Relaxed surfaces of Ti4BN2 (Cmcm)

Miller indices refer to the conventional cell with roughly a = 3.1 Å, b = 9.9 Å, c = 10.2 Å. A slab's termination, or an adsorbate's site, needn't be the most stable one. Unless it was free, the lattice is the bulk crystal's, which may come from another functional.

A (130) slab with Cl added as an adsorbate (B8ClN16Ti32), relaxed in r2SCAN with the first 28 atoms held:
57
Lattice="6.7297 0 0 0 10.212 0 0 0 22.8691" pbc="T T F"
B 1.783 7.659 6.18
Ti 3.998 7.659 6.179
Ti 6.614 6.326 6.546
Ti 6.614 8.992 6.546
N 4.564 5.763 6.596
N 4.564 9.555 6.596
N 0.538 0.654 6.941
N 0.538 4.452 6.941
Ti 2.533 5.169 6.947
Ti 2.533 10.149 6.947
Ti 5.263 1.112 7.297
Ti 5.263 3.994 7.297
B 3.397 2.553 7.366
Ti 1.121 2.553 7.464
Ti 1.96 7.659 8.371
B 6.462 7.659 8.414
Ti 4.548 6.316 8.711
Ti 4.548 9.002 8.711
N 2.531 5.751 8.877
N 2.531 9.567 8.877
Ti 0.514 0.007 9.086
Ti 0.514 5.099 9.086
N 5.218 0.641 9.263
N 5.218 4.465 9.263
Ti 3.207 1.195 9.464
Ti 3.207 3.911 9.464
B 1.287 2.553 9.702
Ti 5.802 2.553 9.753
Ti 6.631 7.659 10.613
B 4.418 7.658 10.671
Ti 2.499 6.301 10.899
Ti 2.497 9.017 10.901
N 0.486 5.746 11.107
N 0.484 9.573 11.106
Ti 5.192 0.001 11.291
Ti 5.194 5.104 11.289
N 3.169 0.647 11.489
N 3.172 4.461 11.492
Ti 1.151 1.213 11.655
Ti 1.152 3.894 11.654
Ti 3.745 2.552 11.977
B 5.968 2.553 11.993
Ti 4.575 7.658 12.914
B 2.299 7.667 12.988
Ti 0.439 6.217 13.061
Ti 0.437 9.101 13.06
Ti 3.171 0.094 13.42
Ti 3.18 4.996 13.427
N 5.155 5.751 13.422
N 5.152 9.567 13.422
N 1.145 0.644 13.733
N 1.15 4.462 13.732
Ti 5.805 1.197 13.896
Ti 5.808 3.907 13.895
B 3.838 2.569 14.13
Ti 1.683 2.554 14.195
Cl 6.607 2.553 15.889
